Relaxed structures from a DFT study of C on Ga's site at the Ga core of the 30° Shockley partial in GaAs (F-43m)

They can include metastable forms and reference structures, such as a clean host or a free molecule. Learned potentials proposed many of the starting structures, and made any amorphous part.

The defect in the dipole's cell (As288CGa287, charge -1), relaxed in r2SCAN:
576
Lattice="21.4436 -19.6645 0.9696 20.3312 19.6645 -0.8532 0 0 16.0337" pbc="T T T"
As 12.494 9.416 -0.364
Ga 28.725 10.215 -0.278
As 17.194 6.135 -0.182
Ga 26.453 6.935 -0.185
As 19.488 9.396 -0.166
As 26.424 9.387 -0.201
Ga 14.829 10.226 -0.239
Ga 21.804 10.209 -0.156
As 14.856 12.684 -0.221
Ga 24.115 13.479 -0.153
As 21.909 2.848 -0.06
Ga 17.259 3.683 -0.113
Ga 24.214 3.668 -0.078
As 24.147 6.121 -0.139
Ga 19.515 6.943 -0.147
As 21.805 12.663 -0.129
Ga 17.188 13.491 -0.144
As 17.254 15.942 -0.066
As 24.139 15.933 -0.084
Ga 19.581 16.776 -0.035
As 12.97 -0.459 0.142
Ga 15.215 0.413 0.056
Ga 22.028 0.395 0.057
Ga 12.989 -2.922 0.288
Ga 26.896 -2.848 0.262
As 29.309 -6.91 0.402
As 31.706 -3.545 0.388
Ga 10.732 -6.314 0.471
Ga 31.635 -6.019 0.49
As 10.759 -3.902 0.475
As 8.394 -7.014 0.597
Ga 6.102 -2.902 0.717
Ga 34.084 -2.673 0.787
As 6.141 -0.426 0.855
Ga 3.902 0.445 0.957
As 41.23 -0.426 1.085
As 33.985 -0.246 1.082
Ga 38.932 0.395 1.136
As 4.22 2.888 1.196
Ga 6.58 3.692 1.262
As 6.637 6.151 1.366
Ga 34.412 3.544 1.506
As 34.48 6.052 1.544
Ga 8.981 6.942 1.555
Ga 11.331 10.273 1.612
As 11.427 2.81 1.682
As 13.688 6.134 1.721
Ga 29.91 6.981 1.69
As 29.891 9.424 1.7
As 9.583 -0.624 1.763
Ga 13.742 3.678 1.799
As 27.615 6.14 1.812
Ga 16.017 6.951 1.806
As 16 9.407 1.78
As 22.96 9.389 1.845
Ga 18.327 10.216 1.836
Ga 25.27 10.202 1.81
As 25.264 12.653 1.833
As 32.058 2.711 1.92
As 18.43 2.855 1.916
As 25.368 2.853 1.933
Ga 20.742 3.67 1.93
Ga 27.66 3.686 1.899
As 20.677 6.122 1.868
Ga 22.99 6.935 1.865
As 18.341 12.67 1.863
Ga 20.66 13.489 1.886
Ga 23.027 16.775 1.95
Ga 25.523 0.399 2.03
As 20.713 15.943 1.962
As 16.278 -0.419 2.116
As 23.219 -0.423 2.057
As 30.262 -0.128 2.137
Ga 11.766 0.396 2.075
Ga 18.577 0.406 2.075
As 18.735 -16.801 2.196
Ga 21.039 -15.961 2.165
As 21.109 -13.503 2.246
As 21.045 -3.693 2.194
Ga 16.411 -2.873 2.219
Ga 23.36 -2.875 2.198
Ga 16.449 -12.74 2.312
Ga 23.427 -12.675 2.257
As 16.483 -10.27 2.335
As 23.461 -10.215 2.288
Ga 18.793 -9.433 2.289
Ga 25.789 -9.385 2.331
As 18.783 -6.973 2.274
As 25.802 -6.92 2.309
Ga 21.097 -6.148 2.258
As 14.119 -3.711 2.307
As 28.148 -3.579 2.295
Ga 30.517 -2.656 2.326
Ga 14.157 -6.168 2.352
Ga 28.136 -6.058 2.377
Ga 9.559 -3.014 2.406
As 30.452 -10.246 2.482
Ga 11.877 -9.455 2.469
As 11.864 -7.01 2.496
As 32.796 -6.917 2.525
Ga 7.237 -6.206 2.616
Ga 35.133 -6.112 2.731
As 7.254 -3.76 2.666
Ga 7.495 0.415 2.742
C 31.657 1.018 2.75
As 35.183 -3.657 2.794
Ga 37.534 -2.877 2.907
As 2.835 -0.424 2.967
Ga 35.369 0.345 3.048
Ga 0.547 0.418 3.02
As 37.704 -0.421 3.086
As 7.796 2.831 3.254
As 35.62 2.817 3.47
Ga 10.17 3.592 3.607
As 10.164 6.079 3.592
Ga 33.381 6.966 3.55
As 12.494 9.416 3.644
As 31.041 6.29 3.712
Ga 12.493 6.941 3.698
Ga 28.739 10.214 3.727
As 14.926 2.854 3.848
Ga 31.017 3.882 3.78
As 17.189 6.126 3.827
Ga 26.46 6.952 3.82
As 19.491 9.393 3.842
As 26.43 9.402 3.806
Ga 14.826 10.237 3.767
As 14.843 12.7 3.782
As 21.909 2.851 3.947
As 28.786 2.889 3.909
Ga 17.252 3.672 3.9
Ga 24.209 3.669 3.931
As 24.155 6.124 3.868
Ga 19.512 6.939 3.864
Ga 21.809 10.21 3.853
As 21.819 12.667 3.878
Ga 17.177 13.5 3.864
Ga 24.133 13.487 3.855
As 24.186 15.946 3.922
As 17.232 15.954 3.943
Ga 28.83 0.411 4.037
Ga 19.558 16.779 3.975
As 19.767 -0.421 4.07
As 26.571 -0.428 4.097
Ga 15.058 0.409 4.09
Ga 22.063 0.4 4.054
As 22.185 -16.784 4.163
Ga 17.566 -15.981 4.212
Ga 24.51 -15.95 4.176
As 17.579 -3.696 4.219
As 24.539 -3.691 4.223
Ga 19.881 -2.874 4.189
As 12.734 -0.439 4.198
As 17.632 -13.521 4.294
As 24.583 -13.494 4.264
Ga 19.939 -12.691 4.256
Ga 26.914 -12.677 4.328
As 19.963 -10.234 4.289
As 26.953 -10.214 4.349
Ga 15.347 -9.426 4.346
Ga 22.279 -9.412 4.286
As 15.329 -6.975 4.339
As 22.269 -6.958 4.27
Ga 17.631 -6.15 4.279
Ga 24.59 -6.142 4.293
Ga 12.944 -2.889 4.3
Ga 26.861 -2.864 4.252
As 13.051 -10.259 4.435
As 29.304 -6.915 4.407
As 31.673 -3.578 4.404
Ga 29.285 -9.39 4.456
Ga 10.675 -6.151 4.488
Ga 31.636 -6.055 4.495
As 10.641 -3.669 4.498
As 8.387 -7 4.606
Ga 6.174 -2.904 4.719
Ga 32.097 0.793 4.668
Ga 34.023 -2.808 4.804
As 6.42 -0.439 4.813
Ga 4.092 0.417 4.928
As 34.215 -0.367 5.103
As 41.121 -0.42 5.097
Ga 38.813 0.409 5.138
As 4.25 2.875 5.193
Ga 6.596 3.681 5.255
As 6.646 6.144 5.362
Ga 34.509 3.761 5.472
As 34.534 6.199 5.544
Ga 8.986 6.94 5.555
Ga 11.33 10.268 5.622
As 11.387 2.786 5.713
As 32.221 3.018 5.686
As 13.677 6.117 5.734
Ga 29.894 7.012 5.744
As 29.886 9.447 5.733
Ga 13.723 3.653 5.817
As 27.603 6.157 5.829
Ga 16.009 6.942 5.813
As 15.997 9.401 5.781
Ga 18.325 10.213 5.84
Ga 25.27 10.197 5.823
As 25.26 12.647 5.849
As 18.436 2.855 5.923
Ga 20.746 3.669 5.941
Ga 27.628 3.707 5.875
As 20.681 6.121 5.875
Ga 22.993 6.933 5.871
As 22.961 9.386 5.854
As 18.343 12.669 5.861
Ga 20.663 13.489 5.886
Ga 23.034 16.782 5.94
As 30.223 -0.319 5.957
Ga 18.596 0.405 6.049
As 25.346 2.858 5.954
As 20.72 15.945 5.954
As 16.304 -0.424 6.064
As 23.174 -0.424 6.099
Ga 25.456 0.405 6.09
As 18.709 -16.795 6.204
Ga 21.023 -15.962 6.175
As 21.044 -3.689 6.208
Ga 16.413 -2.878 6.212
Ga 23.357 -2.874 6.209
As 21.095 -13.504 6.253
Ga 16.502 -12.67 6.313
Ga 23.414 -12.677 6.266
As 16.505 -10.22 6.345
As 23.449 -10.221 6.295
Ga 18.811 -9.408 6.3
Ga 25.776 -9.401 6.342
As 18.79 -6.955 6.288
As 25.778 -6.943 6.315
Ga 14.164 -6.17 6.346
Ga 21.102 -6.141 6.27
As 14.122 -3.716 6.285
As 28.08 -3.649 6.293
Ga 30.404 -2.755 6.308
Ga 11.63 0.384 6.273
Ga 11.88 -9.459 6.442
As 11.868 -7.014 6.437
Ga 28.108 -6.109 6.385
As 30.451 -10.248 6.486
As 32.792 -6.923 6.541
Ga 7.233 -6.219 6.636
Ga 9.529 -3.014 6.624
Ga 35.128 -6.12 6.748
As 7.231 -3.778 6.712
As 35.167 -3.657 6.831
Ga 37.517 -2.866 6.922
As 2.862 -0.414 6.897
Ga 7.358 0.435 6.941
Ga 0.563 0.419 6.959
As 37.63 -0.403 7.132
Ga 35.303 0.453 7.201
As 9.522 -0.619 7.254
As 7.761 2.856 7.282
As 35.584 2.899 7.469
Ga 10.149 3.609 7.628
As 10.154 6.089 7.603
Ga 33.371 6.986 7.573
Ga 31.075 3.725 7.726
As 31.066 6.179 7.707
Ga 12.489 6.941 7.707
As 12.495 9.413 7.653
As 17.195 6.133 7.834
Ga 26.451 6.945 7.841
As 19.49 9.394 7.849
As 26.424 9.395 7.823
Ga 14.829 10.227 7.771
Ga 28.724 10.223 7.751
As 14.853 12.688 7.784
Ga 28.996 0.449 7.931
As 14.947 2.852 7.855
As 28.798 2.893 7.867
Ga 17.26 3.682 7.905
As 24.146 6.124 7.884
Ga 19.517 6.942 7.871
Ga 21.807 10.207 7.861
As 21.809 12.662 7.885
Ga 17.186 13.496 7.864
Ga 24.118 13.478 7.864
As 24.143 15.932 7.93
As 17.25 15.951 7.934
As 21.902 2.849 7.965
Ga 24.204 3.671 7.951
Ga 19.58 16.782 7.973
As 19.718 -0.419 8.096
As 26.695 -0.405 8.062
Ga 15.219 0.412 8.076
Ga 22.017 0.397 8.087
As 22.19 -16.786 8.157
Ga 17.566 -15.97 8.228
Ga 24.517 -15.955 8.172
As 17.563 -3.689 8.231
As 24.544 -3.683 8.233
Ga 19.869 -2.871 8.2
As 12.974 -0.459 8.162
As 17.633 -13.509 8.304
As 24.584 -13.5 8.262
Ga 19.942 -12.688 8.269
Ga 26.918 -12.691 8.33
As 19.967 -10.23 8.299
Ga 22.283 -9.41 8.298
As 22.273 -6.955 8.28
Ga 17.621 -6.144 8.291
Ga 24.594 -6.138 8.304
Ga 12.992 -2.922 8.306
Ga 26.865 -2.855 8.262
As 26.951 -10.227 8.356
Ga 15.339 -9.419 8.36
As 15.314 -6.965 8.353
As 29.295 -6.93 8.418
As 31.637 -3.573 8.403
As 13.029 -10.227 8.452
Ga 29.284 -9.403 8.465
Ga 10.736 -6.314 8.49
Ga 31.623 -6.054 8.505
As 10.763 -3.903 8.494
As 8.395 -7.008 8.621
Ga 6.107 -2.905 8.733
Ga 33.998 -2.796 8.842
As 6.145 -0.429 8.866
Ga 3.907 0.443 8.962
As 41.198 -0.418 9.077
Ga 38.893 0.409 9.112
As 34.145 -0.353 9.231
As 4.222 2.886 9.209
Ga 6.581 3.69 9.277
As 6.635 6.148 9.382
Ga 34.485 3.737 9.524
As 34.524 6.181 9.558
Ga 8.98 6.937 9.571
Ga 11.328 10.265 9.63
As 11.426 2.81 9.7
As 32.185 2.991 9.738
As 13.688 6.133 9.738
Ga 29.912 6.985 9.723
As 29.894 9.426 9.73
As 9.584 -0.626 9.781
Ga 13.742 3.677 9.817
As 27.62 6.134 9.832
Ga 16.016 6.95 9.82
As 16 9.406 9.79
Ga 18.327 10.216 9.847
Ga 25.27 10.206 9.833
As 18.428 2.855 9.937
Ga 27.681 3.676 9.901
As 20.678 6.123 9.888
Ga 22.991 6.937 9.887
As 22.961 9.39 9.866
As 18.343 12.67 9.87
As 25.264 12.656 9.854
Ga 20.661 13.49 9.897
As 30.037 -0.402 9.996
As 25.381 2.855 9.954
Ga 20.74 3.67 9.954
As 20.716 15.945 9.968
Ga 23.03 16.776 9.96
As 16.281 -0.418 10.139
As 23.223 -0.421 10.086
Ga 11.766 0.395 10.093
Ga 18.58 0.406 10.103
Ga 25.526 0.402 10.059
As 18.721 -16.794 10.206
Ga 21.033 -15.963 10.176
As 21.047 -3.687 10.213
Ga 16.413 -2.872 10.238
Ga 23.361 -2.872 10.219
As 21.102 -13.506 10.261
Ga 16.496 -12.679 10.327
Ga 23.421 -12.686 10.273
As 23.448 -10.228 10.305
Ga 18.81 -9.411 10.307
Ga 25.773 -9.411 10.349
As 18.791 -6.957 10.292
As 25.769 -6.955 10.325
Ga 21.103 -6.14 10.276
As 14.121 -3.71 10.327
As 28.056 -3.674 10.308
Ga 30.381 -2.817 10.344
As 16.502 -10.227 10.352
Ga 14.16 -6.166 10.372
Ga 28.096 -6.129 10.397
Ga 9.56 -3.016 10.425
Ga 32.177 0.639 10.408
As 30.449 -10.252 10.499
Ga 11.881 -9.454 10.494
As 11.866 -7.008 10.517
As 32.793 -6.925 10.545
Ga 7.239 -6.208 10.642
As 7.255 -3.761 10.687
Ga 35.138 -6.144 10.75
As 35.194 -3.692 10.818
Ga 7.493 0.415 10.758
Ga 37.549 -2.89 10.921
As 2.839 -0.423 10.967
Ga 0.554 0.42 11.009
As 37.794 -0.438 11.115
Ga 35.507 0.36 11.196
As 7.795 2.83 11.271
As 35.613 2.845 11.473
Ga 10.168 3.592 11.624
As 10.162 6.078 11.61
Ga 33.386 6.966 11.596
As 31.056 6.242 11.732
Ga 12.491 6.939 11.715
As 12.494 9.412 11.662
Ga 31.095 3.825 11.774
As 17.186 6.128 11.844
Ga 26.467 6.948 11.838
As 26.432 9.399 11.827
Ga 14.828 10.225 11.782
Ga 28.746 10.199 11.762
As 14.851 12.683 11.8
As 14.924 2.853 11.866
As 28.843 2.858 11.893
Ga 17.249 3.673 11.918
Ga 24.219 3.666 11.95
As 24.16 6.122 11.888
Ga 19.509 6.941 11.881
As 19.488 9.396 11.858
Ga 21.805 10.213 11.869
As 21.816 12.67 11.893
Ga 17.184 13.486 11.876
Ga 24.129 13.49 11.873
As 24.182 15.95 11.938
Ga 28.933 0.378 12.042
As 21.916 2.851 11.967
As 17.251 15.937 11.951
Ga 19.572 16.774 11.985
As 19.781 -0.418 12.097
As 26.643 -0.422 12.106
Ga 15.055 0.408 12.109
Ga 22.083 0.4 12.089
As 22.186 -16.783 12.17
Ga 17.573 -15.974 12.236
Ga 24.511 -15.952 12.188
As 17.583 -3.694 12.239
As 24.539 -3.69 12.246
Ga 19.886 -2.871 12.211
As 12.731 -0.44 12.217
As 17.637 -13.513 12.313
As 24.582 -13.496 12.281
Ga 19.945 -12.689 12.277
Ga 26.913 -12.68 12.346
As 19.965 -10.231 12.308
Ga 22.28 -9.412 12.306
As 22.268 -6.956 12.29
Ga 17.634 -6.148 12.3
Ga 24.59 -6.143 12.316
Ga 12.942 -2.891 12.319
Ga 26.861 -2.867 12.285
As 26.951 -10.219 12.367
Ga 15.35 -9.424 12.372
As 15.331 -6.973 12.361
As 29.302 -6.926 12.426
As 31.665 -3.573 12.418
As 13.053 -10.259 12.464
Ga 29.285 -9.397 12.476
Ga 10.675 -6.155 12.51
Ga 31.635 -6.052 12.515
As 10.64 -3.672 12.518
As 8.39 -7.011 12.632
Ga 6.17 -2.901 12.736
Ga 34.062 -2.844 12.835
As 6.414 -0.436 12.828
Ga 4.085 0.419 12.942
Ga 32.299 0.621 12.895
As 41.185 -0.427 13.104
As 34.44 -0.449 13.237
Ga 38.905 0.411 13.157
As 4.247 2.876 13.209
Ga 6.594 3.682 13.272
As 6.646 6.144 13.38
Ga 34.527 3.707 13.535
As 34.535 6.157 13.577
Ga 8.985 6.942 13.574
Ga 11.33 10.273 13.638
As 11.384 2.787 13.731
As 32.238 2.932 13.725
Ga 13.721 3.654 13.834
As 13.675 6.117 13.751
As 27.616 6.138 13.839
Ga 16.007 6.942 13.831
Ga 29.926 6.942 13.786
As 15.996 9.4 13.801
As 29.899 9.396 13.76
Ga 25.268 10.197 13.839
As 18.436 2.856 13.939
Ga 27.663 3.688 13.866
As 20.679 6.123 13.891
Ga 22.992 6.935 13.886
As 22.958 9.388 13.87
Ga 18.324 10.212 13.858
As 25.257 12.648 13.865
As 18.343 12.666 13.882
Ga 20.661 13.489 13.905
As 30.276 -0.346 14.008
As 25.374 2.85 13.962
Ga 20.747 3.67 13.956
As 20.718 15.945 13.975
Ga 23.032 16.783 13.959
As 16.303 -0.426 14.081
As 23.234 -0.419 14.124
Ga 18.594 0.405 14.066
Ga 25.544 0.399 14.122
As 18.722 -16.793 14.219
Ga 21.031 -15.96 14.187
As 21.051 -3.686 14.23
Ga 16.412 -2.88 14.231
Ga 23.367 -2.87 14.236
As 21.099 -13.503 14.274
Ga 16.498 -12.687 14.339
Ga 23.417 -12.675 14.285
As 23.451 -10.219 14.314
Ga 18.81 -9.413 14.32
As 18.791 -6.958 14.308
As 25.782 -6.941 14.334
Ga 21.104 -6.14 14.291
As 14.12 -3.72 14.304
As 28.092 -3.649 14.317
Ga 11.625 0.384 14.289
As 16.503 -10.233 14.368
Ga 25.777 -9.399 14.36
Ga 14.162 -6.176 14.367
Ga 28.112 -6.108 14.404
Ga 30.43 -2.782 14.364
As 30.452 -10.246 14.508
Ga 11.879 -9.47 14.472
As 11.867 -7.023 14.459
As 32.794 -6.918 14.56
Ga 9.525 -3.012 14.641
Ga 7.229 -6.217 14.653
As 7.227 -3.776 14.729
Ga 35.14 -6.139 14.771
As 35.199 -3.694 14.853
Ga 37.551 -2.891 14.934
As 2.872 -0.415 14.92
Ga 0.579 0.42 14.99
Ga 7.351 0.436 14.959
As 37.801 -0.444 15.146
As 9.517 -0.617 15.27
Ga 35.502 0.316 15.34
As 7.758 2.857 15.3
As 35.629 2.808 15.491
Ga 10.146 3.61 15.646
As 10.154 6.089 15.621
Ga 33.373 6.945 15.61
Ga 12.488 6.943 15.724
Ga 31.095 3.578 15.827
As 31.093 6.074 15.763
As 14.946 2.852 15.871
As 28.775 2.9 15.891
Ga 29.12 0.488 16.025
As 19.725 -0.42 16.105
As 26.797 -0.399 16.118
As 22.192 -16.783 16.176
Ga 24.518 -15.953 16.19
As 17.562 -3.695 16.248
Ga 19.868 -2.873 16.216
Ga 17.569 -15.984 16.254
As 17.633 -13.524 16.328
As 24.588 -13.496 16.281
Ga 19.94 -12.691 16.291
Ga 26.921 -12.684 16.349
As 19.969 -10.233 16.318
Ga 22.285 -9.407 16.317
As 22.281 -6.951 16.299
Ga 17.617 -6.151 16.309
Ga 24.605 -6.128 16.326
As 24.565 -3.673 16.255
As 26.957 -10.218 16.374
Ga 15.332 -9.436 16.383
As 15.311 -6.979 16.372
As 13.027 -10.26 16.475
Ga 29.288 -9.386 16.485
